Relaxed crystal structures

Rb2NbVBr6 (P-3m1), relaxed in r2SCAN+U+rVV10:
{"group": "P-3m1", "cell": {"a": 7.468, "c": 6.197}, "sites": [["Rb", "2d", "1/3", "2/3", 0.7444], ["V", "1a", 0, 0, 0], ["Nb", "1b", 0, 0, 0.5], ["Br", "6i", 0.1686, 0.3372, 0.2431]]}

Rb2NbVBr6 (P-6m2), relaxed in r2SCAN+U+rVV10:
{"group": "P-6m2", "cell": {"a": 7.602, "c": 11.954}, "sites": [["Rb", "1e", "2/3", "1/3", 0], ["Rb", "1f", "2/3", "1/3", 0.5], ["Rb", "2h", "1/3", "2/3", 0.2538], ["Nb", "2g", 0, 0, 0.0977], ["V", "2g", 0, 0, 0.3695], ["Br", "3j", 0.1826, 0.8174, 0], ["Br", "3k", 0.1626, 0.8374, 0.5], ["Br", "6n", 0.8347, 0.1653, 0.2421]]}

RbVMoBr6 (P3m1), relaxed in r2SCAN+U+rVV10:
{"group": "P3m1", "cell": {"a": 7.395, "c": 6.333}, "sites": [["Rb", "1b", "1/3", "2/3", 0.755], ["V", "1a", 0, 0, 0.0216], ["Mo", "1a", 0, 0, 0.5163], ["Br", "3d", 0.1642, 0.8358, 0.2709], ["Br", "3d", 0.8373, 0.1627, 0.7676]]}

Rb2TiVBr6 (P-3m1), relaxed in r2SCAN+U+rVV10:
{"group": "P-3m1", "cell": {"a": 7.4, "c": 6.424}, "sites": [["Rb", "2d", "1/3", "2/3", 0.7572], ["V", "1a", 0, 0, 0], ["Ti", "1b", 0, 0, 0.5], ["Br", "6i", 0.1663, 0.3326, 0.2431]]}

RbVWBr6 (P3m1), relaxed in r2SCAN+U+rVV10:
{"group": "P3m1", "cell": {"a": 7.403, "c": 6.313}, "sites": [["Rb", "1b", "1/3", "2/3", 0.755], ["V", "1a", 0, 0, 0.0236], ["W", "1a", 0, 0, 0.5183], ["Br", "3d", 0.1642, 0.8358, 0.2735], ["Br", "3d", 0.8373, 0.1627, 0.7688]]}

RbVWBr6 (P3m1), relaxed in r2SCAN:
{"group": "P3m1", "cell": {"a": 7.561, "c": 6.176}, "sites": [["Rb", "1b", "1/3", "2/3", 0.755], ["V", "1a", 0, 0, 0.0265], ["W", "1a", 0, 0, 0.51], ["Br", "3d", 0.1625, 0.8375, 0.2707], ["Br", "3d", 0.8417, 0.1583, 0.7648]]}

VTcBr6 (P-31m), relaxed in r2SCAN+U+rVV10:
{"group": "P-31m", "cell": {"a": 6.512, "c": 6.123}, "sites": [["V", "1a", 0, 0, 0], ["Tc", "1b", 0, 0, 0.5], ["Br", "6k", 0.3138, 0, 0.2582]]}

VReBr6 (P-31m), relaxed in r2SCAN+U+rVV10:
{"group": "P-31m", "cell": {"a": 6.526, "c": 6.115}, "sites": [["V", "1a", 0, 0, 0], ["Re", "1b", 0, 0, 0.5], ["Br", "6k", 0.3141, 0, 0.2594]]}

VReBr6 (R3), relaxed in r2SCAN+U+rVV10:
{"group": "R3", "cell": {"a": 6.405, "c": 18.476}, "sites": [["V", "3a", 0, 0, 0.3333], ["Re", "3a", 0, 0, 0.666], ["Br", "9b", 0.349, 0.0133, 0.0795], ["Br", "9b", 0.6603, 0.011, 0.9192]]}

VReBr6 (P-62m), relaxed in r2SCAN+U+rVV10:
{"group": "P-62m", "cell": {"a": 6.543, "c": 12.082}, "sites": [["Re", "2e", 0, 0, 0.1371], ["V", "2e", 0, 0, 0.3703], ["Br", "3f", 0.3024, 0, 0], ["Br", "3g", 0.3106, 0, 0.5], ["Br", "6i", 0.678, 0, 0.2455]]}

RbVWBr6 (P-6m2), relaxed in r2SCAN+U+rVV10:
{"group": "P-6m2", "cell": {"a": 7.427, "c": 12.673}, "sites": [["Rb", "2h", "1/3", "2/3", 0.284], ["W", "2g", 0, 0, 0.1248], ["V", "2g", 0, 0, 0.377], ["Br", "3j", 0.1638, 0.8362, 0], ["Br", "3k", 0.1628, 0.8372, 0.5], ["Br", "6n", 0.8379, 0.1621, 0.2469]]}

RbVWBr6 (P312), relaxed in r2SCAN+U+rVV10:
{"group": "P312", "cell": {"a": 6.762, "c": 7.637}, "sites": [["Rb", "1a", 0, 0, 0], ["V", "1d", "1/3", "2/3", 0.5], ["W", "1f", "2/3", "1/3", 0.5], ["Br", "6l", 0.3623, 0.0029, 0.304]]}
